Relaxed structures: Ti2TaSn

In Ti2TaSn, every Ta atom was replaced by Nb, Mo or Hf. Each began in the structure of Ti2TaSn, and the atoms and the lattice relaxed within its symmetry.

Ti2TaSn (Cmcm), relaxed in PBEsol (our DFT code):
{"group": "Cmcm", "cell": {"a": 6.207, "b": 9.59, "c": 4.693}, "sites": [["Sn", "4c", 0, 0.1579, 0.25], ["Ta", "4c", 0, 0.3697, 0.75], ["Ti", "8g", 0.2461, 0.1027, 0.75]]}

Ti2TaSn (Cmcm), relaxed in optPBE-vdW (VASP):
{"group": "Cmcm", "cell": {"a": 6.297, "b": 9.731, "c": 4.753}, "sites": [["Sn", "4c", 0, 0.158, 0.25], ["Ta", "4c", 0, 0.3699, 0.75], ["Ti", "8g", 0.2467, 0.1025, 0.75]]}

Ti2TaSn (Cmcm), relaxed in optB88-vdW (VASP):
{"group": "Cmcm", "cell": {"a": 6.273, "b": 9.698, "c": 4.737}, "sites": [["Sn", "4c", 0, 0.1575, 0.25], ["Ta", "4c", 0, 0.37, 0.75], ["Ti", "8g", 0.2476, 0.1025, 0.75]]}

Ti2TaSn (Cmcm), relaxed in r2SCAN+SOC (our DFT code):
{"group": "Cmcm", "cell": {"a": 6.257, "b": 9.665, "c": 4.728}, "sites": [["Sn", "4c", 0, 0.1588, 0.25], ["Ta", "4c", 0, 0.3691, 0.75], ["Ti", "8g", 0.2453, 0.1025, 0.75]]}

Ti2TaSn (Cmcm), relaxed in HSE03 (our DFT code):
{"group": "Cmcm", "cell": {"a": 6.244, "b": 9.656, "c": 4.724}, "sites": [["Sn", "4c", 0, 0.1586, 0.25], ["Ta", "4c", 0, 0.3687, 0.75], ["Ti", "8g", 0.2459, 0.1025, 0.75]]}

Ti2TaSn (Cmcm), relaxed in HSE06 (our DFT code):
{"group": "Cmcm", "cell": {"a": 6.24, "b": 9.642, "c": 4.722}, "sites": [["Sn", "4c", 0, 0.1588, 0.25], ["Ta", "4c", 0, 0.3687, 0.75], ["Ti", "8g", 0.2455, 0.1025, 0.75]]}

Ti2NbSn (Cmcm), relaxed in r2SCAN+SOC (our DFT code):
{"group": "Cmcm", "cell": {"a": 6.231, "b": 9.726, "c": 4.743}, "sites": [["Nb", "4c", 0, 0.3672, 0.75], ["Sn", "4c", 0, 0.1577, 0.25], ["Ti", "8g", 0.2489, 0.1012, 0.75]]}

Ti2NbSn (Cmcm), relaxed in HSE06 (our DFT code):
{"group": "Cmcm", "cell": {"a": 6.213, "b": 9.698, "c": 4.724}, "sites": [["Nb", "4c", 0, 0.367, 0.75], ["Sn", "4c", 0, 0.1575, 0.25], ["Ti", "8g", 0.2499, 0.3987, 0.25]]}

Ti2MoSn (Cmcm), relaxed in PBEsol (our DFT code):
{"group": "Cmcm", "cell": {"a": 6.221, "b": 9.427, "c": 4.562}, "sites": [["Mo", "4c", 0, 0.3706, 0.75], ["Sn", "4c", 0, 0.1501, 0.25], ["Ti", "8g", 0.2407, 0.3938, 0.25]]}

Ti2MoSn (Cmcm), relaxed in r2SCAN+SOC (our DFT code):
{"group": "Cmcm", "cell": {"a": 6.262, "b": 9.511, "c": 4.601}, "sites": [["Mo", "4c", 0, 0.3701, 0.75], ["Sn", "4c", 0, 0.1504, 0.25], ["Ti", "8g", 0.2411, 0.3934, 0.25]]}

Ti2MoSn (Cmcm), relaxed in HSE06 (our DFT code):
{"group": "Cmcm", "cell": {"a": 6.234, "b": 9.489, "c": 4.581}, "sites": [["Mo", "4c", 0, 0.3702, 0.75], ["Sn", "4c", 0, 0.1504, 0.25], ["Ti", "8g", 0.2404, 0.3933, 0.25]]}

Ti2HfSn (Cmcm), relaxed in PBEsol (our DFT code):
{"group": "Cmcm", "cell": {"a": 6.334, "b": 9.751, "c": 4.803}, "sites": [["Hf", "4c", 0, 0.3728, 0.75], ["Sn", "4c", 0, 0.1724, 0.25], ["Ti", "8g", 0.2195, 0.0924, 0.75]]}

Ti2HfSn (Cmcm), relaxed in optPBE-vdW (VASP):
{"group": "Cmcm", "cell": {"a": 6.441, "b": 9.874, "c": 4.86}, "sites": [["Hf", "4c", 0, 0.3741, 0.75], ["Sn", "4c", 0, 0.1732, 0.25], ["Ti", "8g", 0.2187, 0.092, 0.75]]}

Ti2HfSn (Cmcm), relaxed in optB88-vdW (VASP):
{"group": "Cmcm", "cell": {"a": 6.405, "b": 9.835, "c": 4.846}, "sites": [["Hf", "4c", 0, 0.3742, 0.75], ["Sn", "4c", 0, 0.1734, 0.25], ["Ti", "8g", 0.2187, 0.0916, 0.75]]}

Ti2HfSn (Cmcm), relaxed in r2SCAN+SOC (our DFT code):
{"group": "Cmcm", "cell": {"a": 6.42, "b": 9.819, "c": 4.827}, "sites": [["Hf", "4c", 0, 0.3737, 0.75], ["Sn", "4c", 0, 0.173, 0.25], ["Ti", "8g", 0.2181, 0.092, 0.75]]}

Ti2HfSn (Cmcm), relaxed in HSE03 (our DFT code):
{"group": "Cmcm", "cell": {"a": 6.44, "b": 9.819, "c": 4.817}, "sites": [["Hf", "4c", 0, 0.374, 0.75], ["Sn", "4c", 0, 0.1733, 0.25], ["Ti", "8g", 0.2158, 0.0913, 0.75]]}

Ti2HfSn (Cmcm), relaxed in HSE06 (our DFT code):
{"group": "Cmcm", "cell": {"a": 6.442, "b": 9.806, "c": 4.811}, "sites": [["Hf", "4c", 0, 0.3743, 0.75], ["Sn", "4c", 0, 0.1734, 0.25], ["Ti", "8g", 0.2152, 0.0912, 0.75]]}

Ti2HfSn (Cmcm), held on the lattice of Ti2TaSn, relaxed in r2SCAN (our DFT code):
{"group": "Cmcm", "cell": {"a": 6.259, "b": 9.67, "c": 4.729}, "sites": [["Hf", "4c", 0, 0.372, 0.75], ["Sn", "4c", 0, 0.1721, 0.25], ["Ti", "8g", 0.2199, 0.0924, 0.75]]}

Ti2HfSn (Cmcm), held on the lattice of Ti2TaSn, relaxed in PBEsol (our DFT code):
{"group": "Cmcm", "cell": {"a": 6.207, "b": 9.59, "c": 4.693}, "sites": [["Hf", "4c", 0, 0.3717, 0.75], ["Sn", "4c", 0, 0.1717, 0.25], ["Ti", "8g", 0.2209, 0.0929, 0.75]]}

Ti2HfSn (Cmcm), held on the lattice of Ti2TaSn, relaxed in r2SCAN+SOC (our DFT code):
{"group": "Cmcm", "cell": {"a": 6.257, "b": 9.665, "c": 4.727}, "sites": [["Hf", "4c", 0, 0.372, 0.75], ["Sn", "4c", 0, 0.1724, 0.25], ["Ti", "8g", 0.2197, 0.0922, 0.75]]}

Ti2HfSn (Cmcm), held on the lattice of Ti2TaSn, relaxed in HSE06 (our DFT code):
{"group": "Cmcm", "cell": {"a": 6.239, "b": 9.643, "c": 4.722}, "sites": [["Hf", "4c", 0, 0.372, 0.75], ["Sn", "4c", 0, 0.1726, 0.25], ["Ti", "8g", 0.2175, 0.0915, 0.75]]}
